Relaxed structures: amorphous SiO2/HfO2 with an oxide layer of 75% U and 25% Ac

Each slab has the added oxide between SiO2 below and HfO2 above. Learned potentials melted, quenched and relaxed it. DFT then relaxed only its middle, for up to 12 steps.

A slab (Ac2Hf24O117Si24U6), relaxed in r2SCAN:
173
Lattice="10.5 0 0 0 10.5 0 0 0 30" pbc="T T F"
O 3.696 0.195 5.053
O 1.957 2.213 5.09
O 0.95 10.071 5.14
O 6.264 9.827 5.253
O 7.103 7.134 5.426
O 8.821 9.131 5.436
Si 2.177 0.62 5.513
O 6.562 4.452 5.521
O 9.173 5.46 5.517
O 1.336 4.87 5.607
O 0.394 7.495 5.768
Si 5.102 0.3 5.909
O 3.919 3.954 5.865
Si 7.304 8.705 5.881
Si 10.387 9.056 5.924
O 5.554 1.892 6.029
Si 2.313 3.588 5.957
Si 7.601 5.665 5.963
Si 0.138 5.901 6.117
Si 5.445 3.518 6.323
O 2.238 0.575 7.121
O 4.855 10.169 7.394
O 2.057 3.175 7.504
O 6.982 8.707 7.494
O 10.259 9.547 7.466
O 7.612 5.646 7.586
O 0.058 5.784 7.732
O 5.776 3.847 7.913
Si 1.889 1.726 8.189
O 4.657 7.613 8.299
Si 5.565 8.991 8.259
O 0.335 1.472 8.585
Si 6.919 4.729 8.717
O 1.918 7.249 8.693
Si 10.296 10.442 8.795
Si 0.701 6.239 9.11
O 3.002 1.608 9.351
Si 3.405 7.366 9.351
O 7.975 3.786 9.492
O 8.918 10.386 9.593
O 6.25 5.695 9.807
O 5.838 9.57 9.753
O 0.903 9.7 9.759
O 1.323 5.012 9.935
O 3.657 5.975 10.14
O 10.029 6.814 10.1
O 3.255 8.71 10.316
Si 3.129 1.908 10.926
Si 1.99 9.539 10.914
Si 8.431 3.466 11.021
Si 2.564 5.041 10.993
O 8.749 1.918 11.112
Si 8.792 0.318 11.162
O 2.766 3.434 11.201
Si 6.298 6.184 11.341
Si 6.095 9.294 11.333
O 9.618 4.503 11.448
O 2.272 0.576 11.514
Si 9.44 6.129 11.465
O 5.785 7.718 11.557
O 4.537 1.737 11.681
O 7.872 6.37 11.684
O 7.54 9.946 11.697
O 10.096 0.096 12.086
O 7.25 3.639 12.103
O 5.36 5.304 12.315
O 1.6 8.724 12.291
O 2.394 5.775 12.381
O 5.115 9.903 12.476
O 10.123 6.893 12.713
Si 4.738 0.872 13.063
Si 0.674 7.888 13.374
U 0.876 0.566 13.738
O 1.065 2.375 13.662
O 5.902 1.684 13.856
U 6.268 3.79 13.916
O 3.443 0.67 14.02
Ac 3.938 6.528 14.024
O 0.028 9.15 14.207
O 6.463 5.68 14.539
O 1.536 7.136 14.504
O 4.359 3.996 14.627
O 9.668 1.069 14.859
O 8.042 3.569 14.95
O 7.851 9.427 15.056
O 3.587 8.812 15.38
O 10.324 4.905 15.716
O 1.494 0.199 15.773
Hf 9.721 2.839 16.018
O 2.72 5.421 16.227
O 9.791 7.463 16.198
U 9.142 9.752 16.275
U 3.523 10.444 16.263
U 0.927 6.35 16.465
O 3.991 1.812 16.551
Ac 7.691 5.755 16.581
Hf 4.015 3.829 16.754
O 5.827 4.218 16.968
O 5.194 6.953 16.996
O 0.949 2.842 17.069
O 8.92 1.054 17.187
O 1.725 7.914 17.372
O 8.741 3.682 17.552
O 7.974 8.675 17.587
O 4.844 9.543 17.552
O 2.635 0.733 18.669
O 3.255 3.698 18.67
U 5.001 7.721 18.69
Hf 1.615 2.456 18.87
O 6.975 6.426 18.941
O 10.234 6.501 18.941
O 6.84 1.29 18.957
Hf 8.427 2.384 19.039
O 3.131 6.396 18.998
O 10.28 9.109 18.994
O 10.256 1.6 19.252
Hf 8.521 7.993 19.431
Hf 1.532 7.899 19.487
O 3.478 8.79 19.694
O 6.363 8.845 19.778
O 1.276 4.082 20.221
O 8.442 4.124 20.229
Hf 3.334 4.994 20.382
Hf 3.107 0.117 20.538
O 5.125 4.074 20.49
Hf 10.265 0.054 20.562
Hf 6.762 0.187 20.556
Hf 6.666 5.245 20.598
Hf 10.194 5.263 20.564
O 8.534 9.449 20.775
O 5.002 6.576 20.893
O 1.416 9.372 20.881
O 4.915 0.932 21.013
O 1.579 1.423 21.005
O 8.438 1.42 21.033
O 1.38 6.575 21.023
O 8.522 6.624 21.044
O 3.214 0.169 22.669
O 6.718 0.17 22.669
O 10.217 0.169 22.67
O 3.221 5.42 22.669
O 6.723 5.42 22.665
O 10.219 5.418 22.668
O 3.222 2.697 22.869
O 6.724 2.698 22.866
O 10.222 2.697 22.867
O 3.221 7.948 22.863
O 6.72 7.947 22.86
O 10.222 7.947 22.863
Hf 4.97 6.836 23.148
Hf 8.471 6.835 23.148
Hf 1.47 1.585 23.154
Hf 4.974 1.587 23.153
Hf 8.472 1.585 23.155
Hf 1.471 6.836 23.15
Hf 3.223 4.171 24.255
Hf 6.724 4.175 24.253
Hf 10.222 4.171 24.255
Hf 3.22 9.423 24.253
Hf 6.72 9.42 24.252
Hf 10.219 9.422 24.253
O 1.468 0.217 24.627
O 4.968 0.218 24.625
O 8.469 0.218 24.63
O 1.472 5.466 24.623
O 4.974 5.468 24.622
O 8.471 5.471 24.626
O 1.471 3.025 24.683
O 4.975 3.027 24.68
O 8.472 3.028 24.68
O 1.47 8.276 24.675
O 4.971 8.276 24.676
O 8.468 8.277 24.672

A slab (Ac2Hf24O117Si24U6), relaxed in r2SCAN:
173
Lattice="10.5 0 0 0 10.5 0 0 0 31" pbc="T T F"
O 8.274 3.358 5.498
O 6.327 1.685 5.579
O 5.627 4.313 5.813
O 10.084 5.055 5.907
O 4.597 10.316 5.939
O 1.891 0.118 6.038
Si 6.782 3.162 6.069
O 0.167 2.249 6.212
O 9.786 10.264 6.339
Si 9.652 3.538 6.354
O 1.067 7.062 6.36
O 9.02 7.674 6.379
O 7.184 9.766 6.441
Si 5.993 0.391 6.507
O 3.271 8.268 6.579
Si 0.534 0.724 6.741
O 3.303 5.57 6.654
Si 10.114 6.482 6.717
Si 3.222 9.884 6.659
Si 8.67 9.215 6.87
Si 4.653 4.762 7.079
Si 2.508 6.942 7.071
O 6.888 3.154 7.698
O 4.352 3.371 7.915
O 9.363 3.619 7.937
O 5.704 0.952 8.031
O 5.41 5.811 8.044
O 3.261 10.345 8.211
O 9.987 6.098 8.309
O 0.81 0.624 8.371
Si 5.638 2.513 8.504
O 8.748 9.251 8.491
O 2.224 7.022 8.664
Si 9.175 4.836 8.976
O 6.569 7.898 8.989
O 7.698 5.417 9.239
Si 6.348 6.304 9.244
Si 2.168 0.381 9.261
Si 7.666 8.969 9.652
O 2.685 1.652 10.147
O 5.779 2.315 10.1
Si 1.765 6.5 10.103
O 1.537 4.89 10.165
O 7.116 10.402 10.18
O 1.968 9.702 10.384
O 9.546 4.401 10.471
O 5.596 6.012 10.619
O 0.427 7.219 10.686
O 8.463 8.245 10.87
Si 6.494 1.144 11.043
O 3.016 6.809 11.068
Si 0.462 4.212 11.2
O 0.657 2.624 11.386
Si 9.864 8.002 11.629
Si 2.142 2.037 11.652
O 7.578 2.135 11.833
Si 1.69 9.693 11.993
O 5.534 0.476 12.152
Si 5.741 5.92 12.202
O 0.111 9.346 12.152
O 2.919 3.218 12.419
O 2.043 0.677 12.536
O 0.548 4.943 12.629
Si 3.296 7.166 12.601
O 7.227 5.554 12.659
O 4.958 4.575 12.766
O 4.941 7.246 12.785
O 2.568 8.588 12.847
O 9.528 7.109 12.955
U 7.185 3.453 13.411
Si 3.477 4.304 13.509
O 2.85 5.877 13.527
O 7.707 9.642 13.523
O 8.967 4.116 14.123
U 6.07 10.004 14.084
O 6.552 1.825 14.351
U 10.248 5.861 14.365
O 4.428 10.274 14.753
O 3.531 3.736 14.972
O 6.44 4.285 14.988
O 0.537 7.603 15.352
O 5.83 7.876 15.474
O 0.633 4.872 15.68
O 8.777 6.903 15.933
U 6.601 6.2 16.29
O 6.617 10.413 16.334
Si 9.939 7.959 16.549
Ac 5.171 2.624 16.575
O 9.385 9.462 16.75
O 4.793 5.504 16.761
O 4.116 0.291 17.434
O 7.322 4.941 17.377
Ac 2.458 5.313 17.433
U 5.138 9.247 17.461
Hf 8.213 0.317 17.759
O 0.072 7.407 17.931
O 6.494 7.618 17.923
O 7.247 2.093 17.974
O 3.403 3.188 18.042
O 3.703 7.956 17.985
O 6.981 9.842 18.817
O 9.258 0.981 19.444
O 8.608 6.438 19.703
O 1.932 6.46 19.66
O 1.744 1.348 19.826
O 5.172 1.44 19.767
O 1.559 3.888 19.777
O 5.384 3.938 19.8
O 5.019 9.154 19.847
Hf 6.928 2.618 19.942
O 8.814 3.619 19.922
Hf 0.152 7.719 19.946
O 8.923 8.883 19.931
O 1.759 9.007 19.912
Hf 3.441 2.554 19.969
O 5.278 6.665 19.954
U 7.084 7.762 20.032
Hf 0.058 2.484 20.226
Hf 3.466 7.8 20.2
Hf 5.248 0.073 21.31
O 7.156 1.089 21.317
Hf 8.774 5.088 21.333
Hf 1.772 5.171 21.34
Hf 8.879 10.408 21.327
Hf 5.261 5.17 21.377
O 0.02 6.291 21.396
Hf 1.785 10.439 21.364
O 3.513 1.071 21.586
O 3.488 6.32 21.643
O 7.071 6.356 21.632
O 10.495 1.116 21.708
O 3.5 3.796 21.687
O 7.012 9.076 21.745
O 0.027 3.8 21.845
O 7.015 3.832 21.796
O 0.042 9.055 21.796
O 3.503 9.064 21.835
O 1.773 4.954 23.47
O 5.275 4.958 23.471
O 8.766 4.958 23.472
O 1.773 10.203 23.465
O 5.274 10.207 23.467
O 8.765 10.207 23.466
O 1.776 2.428 23.661
O 5.278 2.43 23.666
O 8.776 2.431 23.664
O 1.776 7.677 23.663
O 5.276 7.679 23.667
O 8.774 7.68 23.664
Hf 0.026 8.791 23.948
Hf 3.527 8.792 23.949
Hf 0.026 3.543 23.952
Hf 3.526 3.543 23.952
Hf 7.026 3.548 23.955
Hf 7.025 8.797 23.952
Hf 1.776 0.956 25.048
Hf 5.277 0.957 25.052
Hf 8.775 0.958 25.05
Hf 1.776 6.206 25.052
Hf 5.277 6.207 25.056
Hf 8.774 6.208 25.055
O 0.024 4.912 25.423
O 3.526 4.912 25.425
O 7.024 4.914 25.434
O 0.023 10.162 25.418
O 3.525 10.161 25.42
O 7.024 10.163 25.428
O 0.027 2.103 25.477
O 3.525 2.102 25.478
O 7.027 2.105 25.479
O 0.026 7.354 25.478
O 3.525 7.354 25.48
O 7.027 7.356 25.481

A slab (Ac2Hf24O117Si24U6), relaxed in r2SCAN:
173
Lattice="10.5 0 0 0 10.5 0 0 0 31" pbc="T T F"
O 10.432 10.447 5.35
O 0.204 5.222 5.448
O 2.629 0.649 5.451
O 7.85 9.579 5.473
O 0.784 2.546 5.628
O 2.8 4.302 5.567
O 8.093 5.905 5.639
O 5.471 4.987 5.679
O 6.049 7.687 5.832
O 9.876 7.841 5.801
O 5.212 10.276 5.847
Si 1.084 0.961 5.931
Si 1.238 4.073 6.029
Si 9.383 9.387 6.043
Si 6.55 6.152 6.146
Si 9.622 6.257 6.148
O 4.524 2.376 6.163
Si 6.425 9.243 6.231
Si 4.026 0.804 6.319
Si 4.257 4.004 6.263
O 1.032 0.646 7.519
O 1.184 4.244 7.641
O 9.28 9.691 7.648
O 6.723 6.075 7.74
O 4.113 4.438 7.82
O 9.85 6.064 7.767
O 6.734 9.429 7.833
O 3.598 0.367 7.853
Si 2.177 0.593 8.641
Si 8.024 10.09 8.597
O 7.815 1.216 8.687
Si 0.467 5.274 8.661
O 5.628 2.714 8.966
O 4.65 7.325 9.106
O 1.996 6.027 9.172
Si 6.011 6.347 9.164
Si 4.466 3.738 9.287
O 1.781 1.96 9.43
O 7.884 3.82 9.463
Si 7.137 2.379 9.588
O 2.161 9.852 9.647
Si 3.437 6.425 9.848
O 4.919 5.211 9.929
O 10.025 5.101 9.981
O 8.387 9.4 10.011
O 7.351 6.354 10.058
Si 8.397 5.074 10.374
O 3.515 3.255 10.485
Si 2.166 2.408 10.961
O 7.13 1.895 11.086
Si 1.874 9.952 11.254
O 3.257 6.684 11.378
O 0.39 9.316 11.353
Si 9.256 9.519 11.426
O 2.195 0.981 11.717
O 9.101 0.526 11.875
O 1.276 3.37 11.857
O 8.172 4.95 11.932
O 2.994 9.128 12.033
O 8.755 8.315 12.401
Si 8.078 1.72 12.473
O 9.392 2.741 12.7
Si 3.096 7.657 12.705
O 0.011 5.308 12.902
Si 0.163 3.676 13.063
O 7.001 3.025 13.205
Si 7.504 4.576 13.399
O 1.672 7.367 13.395
O 7.27 0.679 13.49
O 6.289 5.606 13.579
O 4.388 7.603 13.636
O 3.442 4.99 13.834
U 10.165 7.136 13.872
O 3.687 2.265 14.081
Ac 6.638 8.744 14.123
O 10.414 9.13 14.507
O 5.115 0.098 14.636
O 0.632 3.385 14.605
O 8.584 4.612 14.593
U 5.754 1.829 14.749
O 1.676 0.543 15.012
U 4.606 5.708 15.027
O 8.478 7.311 14.957
O 5.806 3.567 15.425
U 2.439 2.393 15.579
O 0.284 6.233 15.563
Si 0.674 9.948 15.667
O 7.61 1.672 15.975
O 5.953 6.873 15.991
O 3.211 6.584 16.224
O 3.348 3.913 16.331
Hf 9.611 4.461 16.353
O 7.556 9.458 16.441
O 10.186 0.193 16.743
O 1.474 8.952 16.676
O 4.339 1.555 16.831
O 4.577 8.836 16.927
Hf 7.988 7.518 17.111
O 8.353 5.518 17.332
O 1.562 2.282 17.368
Hf 1.28 6.994 17.403
U 8.051 0.787 17.588
O 9.799 7.976 17.619
O 9.489 2.97 17.75
O 0.643 5.039 17.696
O 5.273 5.111 17.761
Hf 4.712 7.092 17.922
Hf 4.365 10.314 18.101
Hf 4.716 3.312 18.172
O 6.627 2.451 18.431
Hf 0.442 9.804 18.531
O 2.856 6.787 18.606
O 6.349 0.042 18.68
O 6.704 7.464 18.69
O 2.414 10.375 18.683
U 0.854 3.34 19.04
O 8.964 10.424 19.024
O 2.949 3.94 19.093
O 0.991 8.058 19.303
O 0.652 1.256 19.649
O 4.415 8.721 19.598
O 4.255 1.191 19.836
Ac 7.681 4.392 19.875
O 5.255 3.546 20.209
O 10.207 4.21 20.195
O 4.597 6.413 20.402
Hf 2.685 7.759 20.425
Hf 6.229 1.22 20.52
Hf 2.434 0.868 20.575
Hf 6.104 7.85 20.658
O 7.694 2.287 20.985
Hf 3.788 4.65 21.063
O 2.13 6.005 21.142
O 2.237 2.805 21.158
O 1.956 9.573 21.222
O 6.724 9.79 21.164
O 7.274 6.385 21.347
O 5.411 8.023 22.61
O 5.265 4.797 22.683
O 0.364 0.886 22.913
O 0.384 4.449 22.92
O 0.314 7.892 22.921
O 2.745 7.966 22.916
O 5.557 1 22.973
O 2.823 4.504 22.975
O 2.763 0.848 23.061
Hf 1.923 2.712 23.203
Hf 1.716 6.166 23.221
Hf 6.749 9.661 23.209
O 8.018 4.205 23.265
Hf 1.634 9.662 23.285
Hf 6.959 6.031 23.392
O 7.994 8.056 23.436
O 8.068 0.572 23.861
Hf 4.233 7.939 24.33
Hf 6.87 2.51 24.351
Hf 9.597 4.39 24.449
Hf 4.352 4.64 24.484
Hf 9.655 7.732 24.487
Hf 4.285 0.753 24.583
Hf 9.83 1.053 24.582
O 0.593 2.716 24.728
O 3.509 2.717 24.653
O 0.402 6.142 24.791
O 3.089 6.257 24.819
O 5.581 6.469 24.766
O 5.528 9.476 24.779
O 8.463 6.082 24.91
O 0.001 9.627 24.935
O 2.978 9.599 24.892
O 8.68 2.662 25.291
O 6.041 3.995 25.27
O 5.81 1.443 25.59

A slab (Ac2Hf24O117Si24U6), relaxed in r2SCAN:
173
Lattice="10.5 0 0 0 10.5 0 0 0 30" pbc="T T F"
O 8.019 7.15 5
O 6.321 9.27 5.106
O 5.318 6.712 5.252
O 4.869 4.063 5.393
O 8.17 0.663 5.456
O 5.598 1.404 5.628
O 0.346 6.641 5.648
Si 6.573 7.713 5.578
O 3.066 2.214 5.806
Si 6.651 0.181 5.893
O 2.818 5.676 5.899
O 0.367 1.914 6.044
Si 4.449 5.534 5.993
Si 9.285 6.987 6.039
Si 4.62 2.615 6.125
O 8.524 3.012 6.225
Si 9.27 1.555 6.321
O 1.88 10.378 6.371
Si 1.857 1.486 6.603
Si 1.638 6.504 6.649
O 9.398 8.479 6.691
O 8.886 5.684 6.921
O 2.342 7.92 6.969
O 6.735 7.722 7.198
Si 8.494 4.187 7.338
O 6.513 10.289 7.491
O 9.37 0.597 7.644
O 4.791 5.529 7.588
Si 1.972 9.331 7.604
O 4.869 2.918 7.727
Si 9.541 9.507 7.947
O 7.057 4.287 8.038
O 1.124 5.967 8.116
O 2.27 1.735 8.191
Si 6.81 8.898 8.308
O 9.59 3.572 8.366
Si 5.484 4.293 8.383
O 0.569 9.319 8.441
O 3.149 9.835 8.596
O 8.347 9.028 8.914
Si 2.885 0.769 9.328
Si 1.075 5.759 9.696
O 6.011 8.739 9.736
O 4.183 1.502 9.911
Si 10.002 3.344 9.934
O 5.229 4.553 9.913
O 0.865 4.218 10.108
O 10.315 1.791 10.211
O 2.512 6.185 10.341
O 10.409 6.716 10.266
O 1.944 0.407 10.573
O 8.953 3.783 11.077
O 4.002 8.2 11.137
Si 0.553 0.828 11.273
Si 5.443 8.945 11.274
Si 4.773 1.501 11.411
Si 5.634 4.207 11.416
O 5.954 2.615 11.505
Si 2.855 7.186 11.522
O 5.392 0.041 11.618
O 10.136 10.039 11.557
O 8.153 7.979 11.789
O 6.837 5.155 11.939
U 9.932 7.949 11.93
O 1.527 8.036 11.993
O 4.341 4.526 12.258
O 3.634 1.839 12.493
O 0.971 1.587 12.656
O 5.949 8.499 12.759
O 9.752 6.014 12.988
O 3.057 6.484 13.01
U 8.39 4.406 13.055
Si 2.296 2.239 13.316
O 2.117 3.863 13.33
O 2.866 9.777 13.39
Si 3.368 4.895 13.465
O 9.433 3.237 14.149
O 10.461 8.422 14.107
O 7.506 0.556 14.244
O 6.949 3.446 14.168
U 2.178 8.449 14.336
Hf 6.236 9.62 14.399
O 7.803 6.017 14.715
O 2.53 1.728 14.84
O 4.001 4.854 14.898
O 4.834 0.299 15.26
O 1.781 6.909 15.319
Hf 7.97 2.094 15.422
O 7.588 8.555 15.423
O 4.451 8.057 15.527
U 9.083 7.169 15.625
Si 3.386 0.755 15.802
O 2.566 9.83 16.045
Ac 5.804 5.376 16.221
O 9.641 2.067 16.638
O 10.427 5.28 16.561
O 7.701 3.865 16.659
O 10.313 7.869 16.879
O 6.877 1.375 17.045
O 3.484 1.433 17.288
Hf 1.431 6.406 17.309
O 7.952 6.618 17.333
O 3.464 6.311 17.351
Hf 9.425 3.801 17.5
U 4.023 8.325 17.501
O 5.817 7.875 17.877
O 2.012 8.246 17.983
O 0.839 3.156 18.831
Hf 6.998 1.215 18.905
O 5.755 5.328 18.935
O 5.14 0.173 19.075
O 8.677 2.462 19.116
O 8.615 10.464 19.087
O 1.546 0.347 19.182
Hf 3.335 1.188 19.224
O 8.745 4.955 19.236
Hf 7.464 6.567 19.246
O 1.399 5.824 19.262
Hf 10.285 1.221 19.535
O 3.856 8.252 19.739
O 9.259 7.673 19.939
O 3.463 3.035 19.977
O 6.482 2.832 20.245
Ac 1.456 8.433 20.381
U 1.474 4.183 20.482
Hf 5.138 4.352 20.506
O 6.719 8.101 20.452
Hf 8.426 3.746 20.73
Hf 8.447 9.254 20.717
Hf 5.145 9.419 20.72
O 10.324 2.633 21.037
O 3.472 0.105 21.132
O 6.848 0.111 21.15
O 10.23 10.356 21.11
O 10.395 5.201 21.239
O 3.292 5.274 21.171
O 6.949 5.263 21.194
O 1.596 4.079 22.821
O 5.091 4.08 22.824
O 8.601 4.083 22.823
O 1.591 9.33 22.816
O 5.101 9.331 22.817
O 8.596 9.332 22.816
O 1.6 1.358 23.004
O 5.094 1.359 23.009
O 8.597 1.358 23.009
O 1.597 6.604 23.014
O 5.096 6.606 23.011
O 8.594 6.607 23.012
Hf 3.346 0.241 23.295
Hf 6.846 0.241 23.297
Hf 10.348 0.239 23.296
Hf 3.346 5.487 23.306
Hf 6.845 5.491 23.303
Hf 10.345 5.488 23.306
Hf 1.598 2.823 24.402
Hf 5.095 2.823 24.404
Hf 8.599 2.824 24.402
Hf 1.596 8.074 24.401
Hf 5.097 8.075 24.4
Hf 8.596 8.078 24.401
O 3.346 1.671 24.829
O 6.846 1.677 24.825
O 10.35 1.674 24.823
O 3.342 4.114 24.78
O 6.846 4.117 24.774
O 10.351 4.116 24.78
O 3.348 6.924 24.832
O 6.844 6.927 24.829
O 10.344 6.926 24.829
O 3.344 9.364 24.763
O 6.848 9.37 24.772
O 10.345 9.368 24.771

A slab (Ac2Hf24O117Si24U6), relaxed in r2SCAN:
173
Lattice="10.5 0 0 0 10.5 0 0 0 31" pbc="T T F"
O 5.676 0.878 5.47
O 5.989 3.707 5.602
O 4.788 8.552 5.686
O 7.83 5.786 5.878
O 5.156 6.067 6.233
O -0.001 6.681 6.325
Si 5.198 10.013 6.289
Si 5.959 2.256 6.352
Si 6.423 5.077 6.378
O 2.629 6.923 6.365
Si 4.192 7.309 6.592
O 2.158 2.069 6.747
O 1.403 4.589 6.742
Si 8.938 6.659 6.733
O 8.448 8.192 6.726
O 8.978 0.225 6.961
O 7.445 2.252 6.976
O 3.774 10.405 6.958
Si 1.363 6.176 7.065
O 10.113 2.678 7.268
O 6.44 9.789 7.31
Si 1.163 3.161 7.428
Si 3.377 1.341 7.542
O 4.737 2.256 7.452
Si 8.029 9.513 7.518
Si 8.837 1.728 7.573
O 6.666 4.734 7.972
O 8.926 6.031 8.243
O 4.245 7.67 8.19
O 1.363 6.406 8.693
O 6.693 7.176 8.813
Si 7.486 5.762 8.927
O 2.813 1.052 9.04
O 1.645 3.34 8.984
O 8.263 9.516 9.129
O 8.643 1.626 9.18
Si 5.213 7.354 9.43
Si 2.556 2.471 10.005
Si 8.718 0.23 10.076
O 4.599 6.063 10.165
Si 0.952 6.61 10.216
O 1.114 8.207 10.284
O 3.636 3.627 10.509
O 7.644 5.38 10.475
O 5.515 8.616 10.452
O 10.257 10.498 10.557
O 9.982 6.355 10.786
Si 3.589 5.176 11.076
O 2.056 5.756 11.05
Si 0.77 9.41 11.24
O 7.689 10.399 11.332
O 1.916 2.005 11.426
Si 8.52 6.297 11.54
Si 6.693 9.017 11.528
O 2.255 9.96 11.569
O 7.733 7.762 11.651
Si 2.398 0.826 12.452
O 4.097 5.437 12.599
O 0.109 8.989 12.672
O 3.965 0.968 12.76
O 9.673 1.632 12.815
O 5.83 9.464 12.829
O 8.755 5.618 12.933
Si 5.024 0.115 13.666
O 1.456 0.542 13.735
U 9.533 0.12 13.779
O 6.122 1.267 14.029
O 1.99 5.236 14.161
Si 3.58 5.392 14.154
O 8.345 9.113 14.217
Ac 10.177 4.332 14.253
O 8.02 3.251 14.419
Ac 2.174 8.628 14.726
O 4.564 4.211 14.76
O 4.168 9.897 14.831
Si 7.096 2.135 14.979
O 3.949 6.693 15.147
O 9.776 6.66 15.285
O 10.333 9.607 15.483
O 10.488 1.753 15.581
O 7.992 0.96 15.724
O 3.593 2.127 15.979
Si 4.642 3.312 16.072
U 8.68 7.994 16.07
O 6.156 2.628 16.284
O 6.612 8.017 16.274
O 6.626 5.466 16.548
O 1.107 4.28 16.902
O 1.99 9.989 16.881
U 0.09 0.697 17.137
U 5.326 6.583 17.077
O 0.982 7.755 17.131
O 5.456 0.007 17.293
Hf 3.614 0.658 17.301
O 4.324 4.218 17.412
O 8.56 9.736 17.527
Hf 7.165 0.805 17.608
O 1.594 1.876 17.814
O 4.1 7.993 17.777
O 8.901 7.236 17.867
O 9.171 1.999 18.099
U 1.931 3.912 18.474
U 1.87 8.173 18.676
O 3.958 2.021 18.811
O 2.225 6.019 18.851
O 0.129 10.203 19.006
O 6.801 2.222 19.092
O 4.898 5.865 19.166
O 6.692 7.704 19.154
O 3.418 10.129 19.215
O 10.351 4.517 19.333
O 7.067 4.673 19.299
Hf 5.208 3.628 19.45
O 6.935 10.151 19.45
Hf 8.635 3.453 19.539
Hf 8.591 8.662 19.487
O 0.168 7.72 19.838
Hf 5.067 8.821 19.782
O 3.206 4.007 19.997
O 2.982 7.978 20.294
O 1.503 2.073 20.446
Hf 3.297 1.079 20.709
Hf 6.739 6.182 20.71
Hf 3.503 5.995 20.789
Hf 10.264 5.967 20.836
Hf 0.049 0.738 20.875
Hf 6.815 1.051 20.905
O 8.734 1.993 20.89
O 8.501 7.19 20.872
O 5.135 2.183 21.027
O 5.175 7.421 21.211
O 8.839 9.929 21.189
O 8.669 4.712 21.294
O 5.224 4.781 21.32
O 1.698 10.192 21.348
O 5.142 10.163 21.281
O 1.613 5.356 21.359
O 3.418 0.767 22.947
O 6.918 0.77 22.948
O 10.411 0.772 22.948
O 3.419 6.017 22.947
O 6.917 6.02 22.946
O 10.41 6.021 22.947
O 3.423 3.491 23.139
O 6.923 3.493 23.144
O 10.422 3.495 23.144
O 3.423 8.742 23.14
O 6.924 8.744 23.145
O 10.421 8.746 23.144
Hf 1.673 4.607 23.431
Hf 5.173 4.609 23.431
Hf 8.671 4.611 23.434
Hf 1.673 9.857 23.431
Hf 5.174 9.858 23.432
Hf 8.671 9.861 23.436
Hf 3.423 2.022 24.531
Hf 6.922 2.023 24.534
Hf 10.421 2.025 24.533
Hf 3.423 7.271 24.529
Hf 6.923 7.271 24.533
Hf 10.421 7.274 24.532
O 1.669 0.728 24.901
O 5.173 0.728 24.904
O 8.668 0.732 24.908
O 1.669 5.978 24.899
O 5.172 5.977 24.902
O 8.668 5.981 24.906
O 1.675 3.17 24.957
O 5.17 3.17 24.958
O 8.674 3.173 24.959
O 1.675 8.419 24.957
O 5.172 8.419 24.958
O 8.674 8.422 24.96
